Relaxed point defects in HgAsNaO4 (Cmcm)

Each is one defect in a periodic cell, named by the atoms that it adds and removes. Nearby atoms may have rearranged, and its site needn't be the most stable one. Unless it was free, the lattice is the bulk crystal's, which may come from another functional.

One O vacancy (As12Hg12Na12O47), relaxed in r2SCAN:
83
Lattice="9.1434 -4.4725 0 0 8.9451 7.225 9.1434 -22.3627 0" pbc="T T T"
Hg 12.11 -17.9 0.009
Hg 6.079 -8.932 0.038
Hg 9.09 -21.877 0.122
O 9.197 -11.228 0.254
O 15.364 -20.258 0.371
O 12.252 -15.785 0.417
O 6.205 -6.804 0.432
O 3.211 -2.314 0.372
O 16.908 -23.132 1.736
As 9.126 -19.707 1.721
O 10.477 -18.633 1.704
As 9.159 -10.323 1.684
O 10.454 -9.212 1.702
Na 9.072 -7.161 1.678
As 15.251 -19.316 1.777
O 13.801 -18.443 1.821
Na 9.041 -16.583 1.774
As 12.179 -14.849 1.825
O 10.819 -13.849 1.807
O 13.535 -13.82 1.845
O 7.371 -13.704 1.759
O 7.744 -9.404 1.814
As 6.102 -5.864 1.836
O 4.698 -4.914 1.836
O 7.431 -4.809 1.842
As 3.075 -1.377 1.778
O 1.675 -0.436 1.774
O 4.411 -0.313 1.815
Na 12.22 -20.658 1.872
Na 5.954 -11.78 1.855
Na 12.089 -11.792 1.869
Na 5.979 -2.816 1.887
O 9.385 -11.327 3.032
O 15.416 -20.256 3.181
O 12.258 -15.797 3.236
O 6.18 -6.801 3.249
O 3.184 -2.314 3.189
O 9.207 -2.477 3.318
Hg 9.068 -13.441 3.532
Hg 12.091 -17.911 3.632
Hg 6.003 -8.929 3.634
Hg 12.072 -8.911 3.579
Hg 6.142 -0.011 3.604
Hg 9.139 -4.543 3.732
O 9.257 -15.565 3.897
O 15.442 -15.534 4.049
O 12.369 -11.026 4.045
O 9.254 -6.644 4.018
O 6.275 -2.11 4.093
O 3.067 2.349 4.08
Na 8.916 -10.577 5.095
O 13.941 -17.509 5.389
As 15.29 -16.5 5.438
O 13.363 -13.156 5.417
O 10.629 -12.743 5.427
As 12.141 -11.973 5.43
O 10.402 -8.703 5.408
O 7.705 -8.498 5.418
As 9.125 -7.57 5.438
Na 5.868 -6.072 5.421
Na 12.28 -6.118 5.423
O 4.611 -3.905 5.417
Na 9.02 -1.468 5.35
O 4.491 0.438 5.427
As 9.162 1.561 5.419
Na 6.136 2.779 5.432
O 16.681 -17.496 5.457
Na 11.872 -15.009 5.455
O 7.326 -4.205 5.523
O 10.924 -4.139 5.521
As 6.079 -3.057 5.489
O 7.749 0.62 5.468
As 3.089 1.403 5.489
O 1.339 4.945 5.455
O 9.301 2.64 6.7
O 15.385 -15.585 6.861
O 12.313 -11.085 6.86
O 9.245 -6.658 6.857
O 6.138 -2.125 6.9
O 3.135 2.338 6.899
Hg 15.157 -13.449 7.22
Hg 9.117 -4.476 7.217
Hg 3.078 4.488 7.211
